Relaxed structures from a DFT study of interstitial H at the coincidence interface of C54 TiSi2(001) with Ta-terminated WC-type TaN(0001)

They can include metastable forms and reference structures, such as a clean host or a free molecule. Learned potentials proposed many of the starting structures, and made any amorphous part.

A periodic cell (HN57Si84Ta76Ti42), relaxed in r2SCAN with the first 59 atoms held:
260
Lattice="11.873 4.1324 0 2.3153 12.3972 0 0.4343 0.3208 24.1686" pbc="T T T"
Si 9.677 5.184 0.043
Si 1.862 6.778 0.019
Si 11.534 9.243 0.044
Si 6.886 9.517 0.03
Si 9.254 13.651 0
Si 4.654 2.365 0.056
Si 4.646 5.151 0.074
Si 6.914 6.719 0.055
Si 11.966 6.687 0.053
Ti 7.105 4.066 0.214
Ti 4.449 7.797 0.209
Si 2.211 9.549 0.192
Ti 6.93 12.13 0.25
Si 11.642 14.684 0.176
Ti 2.358 3.856 0.275
Ti 9.185 8.05 0.252
Ti 11.47 12.011 0.262
Ti 2.332 12.211 0.251
Si 2.337 1.17 0.476
Si 9.191 10.695 0.472
N 4.454 2.196 20.539
N 1.575 2.393 20.547
N 8.96 4.377 20.502
N 6.085 4.59 20.497
N 3.201 4.788 20.518
N 10.556 6.762 20.51
N 7.686 6.989 20.485
N 4.837 7.207 20.481
N 1.982 7.398 20.511
N 12.201 9.172 20.499
N 9.325 9.377 20.541
N 6.466 9.595 20.469
N 3.54 9.807 20.475
N 8.063 11.978 20.526
N 5.159 12.203 20.525
N 12.563 14.166 20.527
N 9.671 14.342 20.477
N 14.159 16.542 20.509
N 10.945 11.767 20.552
Ta 7.452 3.585 21.884
Ta 4.952 8.907 21.865
Ta 6.556 11.261 21.943
Ta 8.157 13.649 21.947
Ta 4.6 3.892 22.011
Ta 1.677 4.059 21.974
Ta 11.893 5.793 21.985
Ta 8.993 6.063 21.969
Ta 6.201 6.26 21.992
Ta 3.402 6.442 21.974
Ta 10.73 8.451 21.969
Ta 7.803 8.623 21.984
Ta 2.095 9.028 22.011
Ta 12.369 10.837 21.98
Ta 3.634 11.432 21.972
Ta 11.091 13.462 21.982
Ta 12.641 15.888 22.016
Ta 2.965 1.464 22.104
Ta 9.436 11.041 22.095
Si 5.025 10.939 24.163
Ti 3.36 5.924 2.218
Ti 8.181 5.929 2.208
Si 8.249 3.186 2.304
Si 5.748 4.523 2.288
Si 10.54 4.508 2.31
Si 0.974 4.555 2.294
Si 5.794 7.328 2.285
Si 10.564 7.305 2.265
Si 3.293 8.662 2.299
Ti 5.722 10.054 2.284
Si 12.857 11.478 2.323
Ti 8.13 14.201 2.31
Ti 1.026 1.826 2.396
Si 3.486 3.16 2.385
Si 8.053 8.701 2.36
Ti 10.511 10.033 2.392
Si 3.422 11.456 2.379
Si 8.098 11.476 2.422
Si 5.761 12.79 2.426
Si 10.433 12.8 2.405
Ti 12.865 14.194 2.372
Si 8.122 4.552 4.433
Ti 5.771 5.921 4.441
Ti 10.541 5.927 4.433
Si 3.421 7.294 4.431
Si 8.192 7.296 4.42
Si 5.702 8.646 4.425
Si 1.014 0.402 4.479
Ti 3.419 1.804 4.522
Si 1.071 3.221 4.503
Si 5.837 3.208 4.473
Si 3.358 4.554 4.459
Si 10.479 8.631 4.485
Ti 3.365 10.036 4.462
Ti 8.116 10.05 4.493
Ti 12.883 10.056 4.465
Si 5.766 11.415 4.477
Si 10.515 11.447 4.494
Si 8.082 12.834 4.507
Si 12.842 12.803 4.484
Ti 10.486 14.223 4.485
Si 12.885 15.586 4.48
Ti 6.944 7.978 6.542
Si 2.17 2.487 6.642
Si 6.934 2.491 6.634
Ti 4.585 3.855 6.619
Ti 9.35 3.862 6.608
Si 2.239 5.237 6.638
Si 6.998 5.237 6.605
Si 11.757 5.28 6.578
Si 4.524 6.576 6.59
Si 9.293 6.562 6.564
Ti 2.191 7.957 6.593
Ti 11.695 7.992 6.632
Si 4.593 9.339 6.564
Si 9.351 9.378 6.588
Si 2.158 10.729 6.577
Si 11.663 10.728 6.59
Si 6.91 10.761 6.589
Ti 4.56 12.126 6.573
Ti 9.311 12.146 6.609
Si 6.973 13.531 6.641
Si 11.71 13.51 6.589
Si 6.924 9.388 8.641
Si 4.588 10.699 8.643
Si 2.311 1.082 8.698
Si 6.882 6.629 8.676
Ti 9.339 7.955 8.674
Si 2.239 9.381 8.68
Si 9.254 10.719 8.689
Ti 11.679 12.123 8.703
Si 11.679 14.844 8.747
Ti 14.037 16.28 8.676
Si 4.576 2.463 8.793
Ti 2.186 3.852 8.847
Ti 7.006 3.865 8.844
Si 9.385 5.227 8.791
Si 4.631 5.26 8.751
Si 2.11 6.595 8.791
Si 11.666 6.596 8.779
Ti 4.545 7.975 8.768
Si 11.707 9.421 8.761
Ti 6.956 12.123 8.78
Si 9.381 13.526 8.764
Si 8.033 8.636 10.594
Si 3.486 11.485 10.592
Ti 1.189 1.742 10.805
Ti 3.344 5.742 10.841
Ti 7.995 5.974 10.802
Ti 10.335 9.96 10.828
Ti 5.76 10.054 10.82
Ti 13.034 14.289 10.811
Si 12.809 11.662 10.911
Si 10.412 12.644 10.878
Ti 8.243 14.381 10.862
Si 3.448 3.096 10.993
Si 8.489 3.104 11.02
Si 5.752 4.623 11.007
Si 10.789 4.612 11.021
Si 10.27 7.176 11.043
Si 5.713 7.45 11.025
Si 12.436 8.491 10.991
Si 5.785 12.676 11.029
Si 3.401 8.547 11.065
Si 8.072 11.554 11.079
H 2 5.703 12.312
Ta 7.821 8.648 13.143
Ta 3.666 11.47 13.133
Ta 2.986 1.496 13.235
Ta 4.589 3.86 13.246
Ta 6.182 6.228 13.242
Ta 11.024 13.496 13.215
Ta 7.377 3.667 13.267
Ta 1.771 4.032 13.271
Ta 11.934 5.806 13.268
Ta 9.112 6.06 13.267
Ta 10.749 8.451 13.277
Ta 4.942 8.869 13.29
Ta 2.018 9.05 13.268
Ta 12.33 10.797 13.268
Ta 9.469 11.071 13.267
Ta 6.542 11.257 13.3
Ta 12.59 15.8 13.254
Ta 3.338 6.526 13.383
Ta 8.15 13.591 13.364
N 4.466 2.198 14.75
N 1.584 2.401 14.724
N 8.939 4.372 14.726
N 6.066 4.595 14.747
N 10.582 6.781 14.746
N 7.708 6.987 14.69
N 12.231 9.14 14.747
N 9.328 9.378 14.695
N 6.449 9.588 14.711
N 3.544 9.816 14.71
N 10.949 11.774 14.716
N 5.155 12.205 14.707
N 12.542 14.153 14.727
N 9.66 14.38 14.737
N 14.146 16.537 14.69
N 3.213 4.813 14.756
N 4.853 7.206 14.763
N 1.917 7.42 14.77
N 8.056 11.95 14.771
Ta 7.827 8.649 16.142
Ta 3.664 11.477 16.141
Ta 2.965 1.465 16.173
Ta 7.465 3.645 16.167
Ta 4.581 3.86 16.182
Ta 1.708 4.072 16.181
Ta 11.958 5.817 16.166
Ta 9.081 6.041 16.161
Ta 6.209 6.261 16.166
Ta 3.326 6.474 16.193
Ta 10.703 8.429 16.172
Ta 4.941 8.871 16.163
Ta 2.055 9.087 16.172
Ta 12.316 10.822 16.182
Ta 9.438 11.034 16.176
Ta 6.551 11.254 16.172
Ta 11.047 13.43 16.167
Ta 8.165 13.644 16.189
Ta 12.655 15.826 16.16
N 4.462 2.19 17.634
N 1.587 2.405 17.631
N 8.966 4.37 17.613
N 6.084 4.587 17.619
N 3.204 4.799 17.632
N 10.581 6.762 17.62
N 7.705 6.986 17.61
N 4.827 7.2 17.617
N 1.942 7.416 17.63
N 12.201 9.153 17.628
N 9.321 9.375 17.62
N 6.445 9.592 17.608
N 3.553 9.815 17.607
N 10.935 11.763 17.628
N 8.056 11.976 17.629
N 5.163 12.203 17.618
N 12.548 14.158 17.619
N 9.668 14.369 17.622
N 14.159 16.548 17.612
Ta 4.942 8.869 19.046
Ta 2.963 1.466 19.098
Ta 7.466 3.64 19.057
Ta 4.583 3.855 19.082
Ta 1.703 4.074 19.084
Ta 11.955 5.818 19.077
Ta 9.081 6.038 19.065
Ta 6.202 6.254 19.06
Ta 3.327 6.466 19.075
Ta 10.698 8.433 19.076
Ta 7.825 8.655 19.059
Ta 2.058 9.084 19.073
Ta 12.32 10.821 19.081
Ta 9.442 11.039 19.096
Ta 6.555 11.26 19.067
Ta 3.668 11.478 19.062
Ta 11.054 13.425 19.075
Ta 8.167 13.643 19.076
Ta 12.661 15.822 19.072

A periodic cell (HN57Si84Ta76Ti42), relaxed in r2SCAN with the first 59 atoms held:
260
Lattice="11.873 4.1324 0 2.3153 12.3972 0 0.4343 0.3208 24.1686" pbc="T T T"
Si 9.677 5.184 0.043
Si 1.862 6.778 0.019
Si 11.534 9.243 0.044
Si 6.886 9.517 0.03
Si 9.254 13.651 0
Si 4.654 2.365 0.056
Si 4.646 5.151 0.074
Si 6.914 6.719 0.055
Si 11.966 6.687 0.053
Ti 7.105 4.066 0.214
Ti 4.449 7.797 0.209
Si 2.211 9.549 0.192
Ti 6.93 12.13 0.25
Si 11.642 14.684 0.176
Ti 2.358 3.856 0.275
Ti 9.185 8.05 0.252
Ti 11.47 12.011 0.262
Ti 2.332 12.211 0.251
Si 2.337 1.17 0.476
Si 9.191 10.695 0.472
N 4.454 2.196 20.539
N 1.575 2.393 20.547
N 8.96 4.377 20.502
N 6.085 4.59 20.497
N 3.201 4.788 20.518
N 10.556 6.762 20.51
N 7.686 6.989 20.485
N 4.837 7.207 20.481
N 1.982 7.398 20.511
N 12.201 9.172 20.499
N 9.325 9.377 20.541
N 6.466 9.595 20.469
N 3.54 9.807 20.475
N 8.063 11.978 20.526
N 5.159 12.203 20.525
N 12.563 14.166 20.527
N 9.671 14.342 20.477
N 14.159 16.542 20.509
N 10.945 11.767 20.552
Ta 7.452 3.585 21.884
Ta 4.952 8.907 21.865
Ta 6.556 11.261 21.943
Ta 8.157 13.649 21.947
Ta 4.6 3.892 22.011
Ta 1.677 4.059 21.974
Ta 11.893 5.793 21.985
Ta 8.993 6.063 21.969
Ta 6.201 6.26 21.992
Ta 3.402 6.442 21.974
Ta 10.73 8.451 21.969
Ta 7.803 8.623 21.984
Ta 2.095 9.028 22.011
Ta 12.369 10.837 21.98
Ta 3.634 11.432 21.972
Ta 11.091 13.462 21.982
Ta 12.641 15.888 22.016
Ta 2.965 1.464 22.104
Ta 9.436 11.041 22.095
Si 5.025 10.939 24.163
Ti 3.356 5.931 2.216
Ti 8.178 5.935 2.209
Si 8.244 3.191 2.305
Si 5.744 4.528 2.287
Si 10.537 4.514 2.309
Si 0.971 4.562 2.292
Si 5.79 7.334 2.285
Si 10.561 7.311 2.267
Si 3.289 8.668 2.297
Ti 5.718 10.06 2.283
Si 12.854 11.484 2.323
Ti 8.126 14.207 2.311
Ti 1.022 1.832 2.395
Si 3.482 3.165 2.385
Si 8.049 8.709 2.357
Ti 10.507 10.039 2.394
Si 3.417 11.462 2.381
Si 8.096 11.481 2.422
Si 5.759 12.795 2.426
Si 10.429 12.806 2.404
Ti 12.861 14.199 2.371
Si 8.105 4.56 4.433
Ti 5.753 5.929 4.441
Ti 10.524 5.935 4.433
Si 3.403 7.302 4.429
Si 8.174 7.305 4.417
Si 5.684 8.655 4.421
Si 0.994 0.412 4.479
Ti 3.401 1.813 4.519
Si 1.052 3.23 4.502
Si 5.822 3.215 4.476
Si 3.341 4.562 4.451
Si 10.462 8.64 4.486
Ti 3.346 10.044 4.462
Ti 8.098 10.057 4.493
Ti 12.863 10.065 4.464
Si 5.747 11.422 4.476
Si 10.496 11.456 4.499
Si 8.066 12.841 4.508
Si 12.821 12.81 4.48
Ti 10.468 14.231 4.486
Si 12.867 15.595 4.481
Ti 6.925 7.996 6.535
Si 2.151 2.505 6.64
Si 6.915 2.497 6.645
Ti 4.566 3.876 6.614
Ti 9.332 3.876 6.61
Si 2.22 5.243 6.624
Si 6.98 5.252 6.602
Si 11.738 5.296 6.581
Si 4.504 6.589 6.591
Si 9.272 6.58 6.561
Ti 2.172 7.976 6.586
Ti 11.677 8.004 6.632
Si 4.576 9.353 6.558
Si 9.333 9.392 6.59
Si 2.139 10.745 6.577
Si 11.645 10.743 6.597
Si 6.893 10.78 6.587
Ti 4.542 12.144 6.572
Ti 9.293 12.166 6.619
Si 6.954 13.546 6.632
Si 11.692 13.527 6.589
Si 6.895 9.406 8.635
Si 4.566 10.712 8.631
Si 2.273 1.097 8.701
Si 6.846 6.648 8.66
Ti 9.315 7.966 8.678
Si 2.213 9.399 8.679
Si 9.23 10.734 8.695
Ti 11.671 12.142 8.709
Ti 14.015 16.291 8.676
Si 4.535 2.486 8.759
Ti 6.981 3.889 8.839
Si 4.599 5.276 8.766
Si 9.371 5.267 8.769
Si 2.097 6.602 8.751
Si 11.651 6.618 8.797
Ti 4.519 7.993 8.763
Si 11.662 9.424 8.761
Ti 6.931 12.146 8.78
Si 9.368 13.54 8.807
Si 11.624 14.853 8.753
Ti 2.155 3.876 8.852
Si 7.99 8.656 10.587
Si 3.472 11.47 10.584
Ti 1.172 1.801 10.808
Ti 3.261 5.753 10.85
Ti 7.958 6.05 10.794
Ti 10.275 9.929 10.826
Ti 5.74 10.069 10.819
Ti 12.97 14.267 10.819
Ti 8.099 14.365 10.832
Si 12.934 11.597 10.871
Si 10.519 12.562 10.929
Si 3.422 3.12 10.997
Si 8.659 3.493 10.974
Si 5.733 4.634 10.998
Si 10.338 7.175 11.026
Si 5.677 7.467 11.037
Si 5.748 12.689 11.014
Si 10.918 4.587 11.073
Si 3.402 8.596 11.058
Si 12.552 8.843 11.056
Si 8.073 11.582 11.085
H 9.483 14.412 12.231
Ta 7.823 8.649 13.139
Ta 3.661 11.473 13.134
Ta 2.995 1.504 13.232
Ta 4.59 3.866 13.247
Ta 9.116 6.043 13.249
Ta 6.19 6.23 13.24
Ta 12.358 10.758 13.23
Ta 7.405 3.664 13.258
Ta 1.787 4.044 13.273
Ta 11.941 5.798 13.281
Ta 10.756 8.434 13.264
Ta 4.941 8.872 13.29
Ta 2.028 9.033 13.267
Ta 9.481 11.059 13.271
Ta 6.545 11.263 13.296
Ta 11.063 13.446 13.266
Ta 12.606 15.778 13.28
Ta 3.338 6.508 13.373
Ta 8.167 13.588 13.369
N 4.474 2.192 14.748
N 1.591 2.395 14.733
N 8.946 4.366 14.727
N 6.081 4.592 14.739
N 10.585 6.774 14.741
N 7.716 6.982 14.683
N 12.242 9.132 14.735
N 9.333 9.37 14.691
N 6.45 9.588 14.708
N 3.548 9.813 14.71
N 10.957 11.761 14.729
N 5.157 12.203 14.704
N 12.556 14.139 14.746
N 14.153 16.529 14.704
N 3.227 4.807 14.757
N 4.856 7.201 14.756
N 1.931 7.407 14.766
N 8.058 11.943 14.768
N 9.675 14.372 14.752
Ta 7.831 8.645 16.138
Ta 3.669 11.473 16.145
Ta 2.97 1.462 16.173
Ta 7.47 3.641 16.168
Ta 4.59 3.854 16.18
Ta 1.715 4.067 16.179
Ta 11.963 5.813 16.169
Ta 9.086 6.039 16.158
Ta 6.215 6.258 16.163
Ta 3.332 6.469 16.189
Ta 10.708 8.426 16.167
Ta 4.947 8.867 16.162
Ta 2.062 9.08 16.175
Ta 12.323 10.815 16.177
Ta 9.442 11.028 16.177
Ta 6.555 11.25 16.171
Ta 11.054 13.422 16.181
Ta 8.17 13.639 16.191
Ta 12.661 15.821 16.169
N 4.466 2.187 17.634
N 1.59 2.403 17.632
N 8.969 4.368 17.614
N 6.089 4.584 17.618
N 3.21 4.796 17.631
N 10.584 6.76 17.619
N 7.709 6.983 17.608
N 4.831 7.197 17.615
N 1.946 7.411 17.629
N 12.205 9.149 17.625
N 9.324 9.371 17.618
N 6.448 9.589 17.606
N 3.558 9.812 17.608
N 10.94 11.756 17.63
N 8.059 11.973 17.629
N 5.167 12.2 17.619
N 12.553 14.153 17.625
N 9.672 14.366 17.625
N 14.163 16.545 17.616
Ta 4.944 8.867 19.046
Ta 2.965 1.465 19.098
Ta 7.468 3.639 19.058
Ta 4.585 3.854 19.081
Ta 1.705 4.072 19.083
Ta 11.957 5.817 19.078
Ta 9.083 6.037 19.064
Ta 6.204 6.252 19.059
Ta 3.33 6.464 19.075
Ta 10.7 8.431 19.075
Ta 7.827 8.653 19.058
Ta 2.061 9.081 19.074
Ta 12.323 10.819 19.08
Ta 9.444 11.036 19.096
Ta 6.557 11.258 19.067
Ta 3.67 11.476 19.063
Ta 11.056 13.422 19.079
Ta 8.169 13.641 19.077
Ta 12.664 15.82 19.075

A periodic cell (HN57Si84Ta76Ti42), relaxed in r2SCAN with the first 59 atoms held:
260
Lattice="11.873 4.1324 0 2.3153 12.3972 0 0.4343 0.3208 24.1686" pbc="T T T"
Si 9.677 5.184 0.043
Si 1.862 6.778 0.019
Si 11.534 9.243 0.044
Si 6.886 9.517 0.03
Si 9.254 13.651 0
Si 4.654 2.365 0.056
Si 4.646 5.151 0.074
Si 6.914 6.719 0.055
Si 11.966 6.687 0.053
Ti 7.105 4.066 0.214
Ti 4.449 7.797 0.209
Si 2.211 9.549 0.192
Ti 6.93 12.13 0.25
Si 11.642 14.684 0.176
Ti 2.358 3.856 0.275
Ti 9.185 8.05 0.252
Ti 11.47 12.011 0.262
Ti 2.332 12.211 0.251
Si 2.337 1.17 0.476
Si 9.191 10.695 0.472
N 4.454 2.196 20.539
N 1.575 2.393 20.547
N 8.96 4.377 20.502
N 6.085 4.59 20.497
N 3.201 4.788 20.518
N 10.556 6.762 20.51
N 7.686 6.989 20.485
N 4.837 7.207 20.481
N 1.982 7.398 20.511
N 12.201 9.172 20.499
N 9.325 9.377 20.541
N 6.466 9.595 20.469
N 3.54 9.807 20.475
N 8.063 11.978 20.526
N 5.159 12.203 20.525
N 12.563 14.166 20.527
N 9.671 14.342 20.477
N 14.159 16.542 20.509
N 10.945 11.767 20.552
Ta 7.452 3.585 21.884
Ta 4.952 8.907 21.865
Ta 6.556 11.261 21.943
Ta 8.157 13.649 21.947
Ta 4.6 3.892 22.011
Ta 1.677 4.059 21.974
Ta 11.893 5.793 21.985
Ta 8.993 6.063 21.969
Ta 6.201 6.26 21.992
Ta 3.402 6.442 21.974
Ta 10.73 8.451 21.969
Ta 7.803 8.623 21.984
Ta 2.095 9.028 22.011
Ta 12.369 10.837 21.98
Ta 3.634 11.432 21.972
Ta 11.091 13.462 21.982
Ta 12.641 15.888 22.016
Ta 2.965 1.464 22.104
Ta 9.436 11.041 22.095
Si 5.025 10.939 24.163
Ti 3.36 5.929 2.218
Ti 8.182 5.934 2.209
Si 8.25 3.192 2.304
Si 5.749 4.529 2.289
Si 10.541 4.515 2.31
Si 0.975 4.56 2.293
Si 5.795 7.333 2.286
Si 10.566 7.309 2.266
Si 3.294 8.667 2.298
Ti 5.723 10.059 2.284
Si 12.858 11.484 2.322
Ti 8.131 14.208 2.31
Ti 1.027 1.831 2.395
Si 3.486 3.165 2.386
Si 8.053 8.706 2.359
Ti 10.512 10.038 2.391
Si 3.422 11.462 2.379
Si 8.1 11.482 2.421
Si 5.763 12.797 2.427
Si 10.434 12.807 2.403
Ti 12.867 14.199 2.371
Si 8.119 4.559 4.434
Ti 5.77 5.928 4.444
Ti 10.538 5.934 4.435
Si 3.421 7.3 4.429
Si 8.19 7.304 4.422
Si 5.701 8.652 4.425
Si 1.012 0.409 4.48
Ti 3.417 1.812 4.524
Si 1.07 3.228 4.502
Si 5.835 3.216 4.475
Si 3.358 4.56 4.458
Si 10.477 8.639 4.483
Ti 3.363 10.042 4.461
Ti 8.114 10.057 4.49
Ti 12.881 10.063 4.462
Si 5.761 11.423 4.476
Si 10.513 11.453 4.491
Si 8.078 12.842 4.505
Si 12.839 12.81 4.48
Ti 10.483 14.23 4.485
Si 12.883 15.593 4.479
Ti 6.941 7.989 6.544
Si 2.17 2.503 6.647
Si 6.934 2.503 6.639
Ti 4.584 3.868 6.623
Ti 9.352 3.874 6.607
Si 2.237 5.242 6.632
Si 7 5.247 6.609
Si 11.757 5.292 6.578
Si 4.521 6.584 6.593
Si 9.29 6.574 6.569
Ti 2.191 7.97 6.585
Ti 11.693 8.001 6.627
Si 4.592 9.353 6.562
Si 9.35 9.387 6.585
Si 2.159 10.742 6.574
Si 11.663 10.739 6.588
Si 6.911 10.779 6.581
Ti 4.561 12.141 6.575
Ti 9.311 12.162 6.602
Si 6.974 13.547 6.639
Si 11.708 13.521 6.588
Si 6.918 9.416 8.633
Si 4.581 10.711 8.642
Si 2.305 1.1 8.707
Si 6.877 6.639 8.682
Ti 9.34 7.971 8.682
Si 2.236 9.393 8.672
Si 11.691 9.421 8.744
Si 9.24 10.742 8.669
Ti 11.686 12.132 8.701
Si 11.677 14.855 8.745
Ti 14.039 16.288 8.672
Si 4.573 2.473 8.795
Si 9.394 5.239 8.79
Si 4.625 5.274 8.766
Si 2.12 6.608 8.765
Si 11.678 6.617 8.782
Ti 4.54 7.989 8.761
Ti 6.946 12.139 8.774
Si 9.381 13.533 8.768
Ti 2.184 3.872 8.862
Ti 7.005 3.879 8.85
Si 7.964 8.598 10.576
Si 3.473 11.483 10.593
Ti 1.174 1.783 10.809
Ti 8.01 5.995 10.806
Ti 10.311 9.97 10.775
Ti 5.758 10.058 10.822
Ti 13.02 14.276 10.81
Ti 3.292 5.741 10.854
Si 12.91 11.62 10.889
Si 10.467 12.645 10.881
Ti 8.251 14.406 10.863
Si 3.46 3.089 11.002
Si 8.496 3.13 11.02
Si 10.802 4.596 11.02
Si 5.741 4.652 11.011
Si 10.412 7.127 11.016
Si 5.675 7.433 11.024
Si 5.756 12.683 11.027
Si 3.408 8.586 11.056
Si 12.565 8.854 11.057
Si 8.072 11.638 11.081
H 9.419 9.385 12.286
Ta 3.667 11.469 13.134
Ta 2.984 1.502 13.239
Ta 4.586 3.866 13.249
Ta 6.179 6.228 13.248
Ta 7.784 8.628 13.16
Ta 12.353 10.766 13.237
Ta 11.025 13.492 13.224
Ta 7.38 3.669 13.268
Ta 1.783 4.044 13.275
Ta 11.937 5.798 13.276
Ta 9.111 6.058 13.269
Ta 10.77 8.424 13.273
Ta 4.934 8.863 13.29
Ta 2.015 9.036 13.26
Ta 9.477 11.085 13.273
Ta 6.543 11.253 13.298
Ta 12.593 15.796 13.255
Ta 3.328 6.507 13.375
Ta 8.149 13.589 13.359
N 4.468 2.195 14.75
N 1.587 2.394 14.736
N 8.941 4.37 14.726
N 6.067 4.594 14.749
N 10.589 6.777 14.745
N 7.705 6.983 14.696
N 12.241 9.131 14.74
N 9.329 9.374 14.704
N 6.444 9.582 14.714
N 3.543 9.812 14.707
N 10.948 11.774 14.719
N 5.156 12.201 14.705
N 12.544 14.149 14.726
N 9.66 14.38 14.738
N 14.149 16.53 14.695
N 3.217 4.809 14.763
N 4.844 7.199 14.764
N 1.919 7.411 14.763
N 8.061 11.952 14.767
Ta 7.827 8.646 16.147
Ta 3.665 11.473 16.142
Ta 2.967 1.462 16.175
Ta 7.466 3.643 16.167
Ta 4.583 3.856 16.184
Ta 1.711 4.068 16.183
Ta 11.962 5.813 16.17
Ta 9.083 6.039 16.162
Ta 6.207 6.259 16.169
Ta 3.324 6.471 16.192
Ta 10.705 8.427 16.171
Ta 4.939 8.867 16.164
Ta 2.054 9.083 16.168
Ta 12.316 10.819 16.175
Ta 9.44 11.031 16.176
Ta 6.553 11.252 16.17
Ta 11.048 13.427 16.168
Ta 8.166 13.643 16.189
Ta 12.657 15.823 16.161
N 4.463 2.188 17.635
N 1.588 2.402 17.633
N 8.967 4.369 17.613
N 6.084 4.584 17.62
N 3.205 4.797 17.634
N 10.582 6.761 17.62
N 7.706 6.983 17.612
N 4.826 7.198 17.617
N 1.941 7.414 17.627
N 12.201 9.152 17.627
N 9.322 9.373 17.619
N 6.444 9.59 17.608
N 3.552 9.813 17.606
N 10.936 11.76 17.626
N 8.057 11.974 17.628
N 5.165 12.2 17.618
N 12.549 14.156 17.619
N 9.669 14.367 17.622
N 14.16 16.545 17.613
Ta 4.942 8.868 19.047
Ta 2.964 1.465 19.098
Ta 7.467 3.639 19.058
Ta 4.583 3.854 19.083
Ta 1.703 4.073 19.084
Ta 11.956 5.817 19.078
Ta 9.082 6.037 19.065
Ta 6.202 6.253 19.061
Ta 3.327 6.465 19.076
Ta 10.699 8.432 19.076
Ta 7.826 8.654 19.06
Ta 2.058 9.082 19.072
Ta 12.321 10.82 19.08
Ta 9.443 11.038 19.096
Ta 6.556 11.259 19.067
Ta 3.668 11.477 19.062
Ta 11.054 13.424 19.075
Ta 8.168 13.642 19.076
Ta 12.662 15.821 19.072
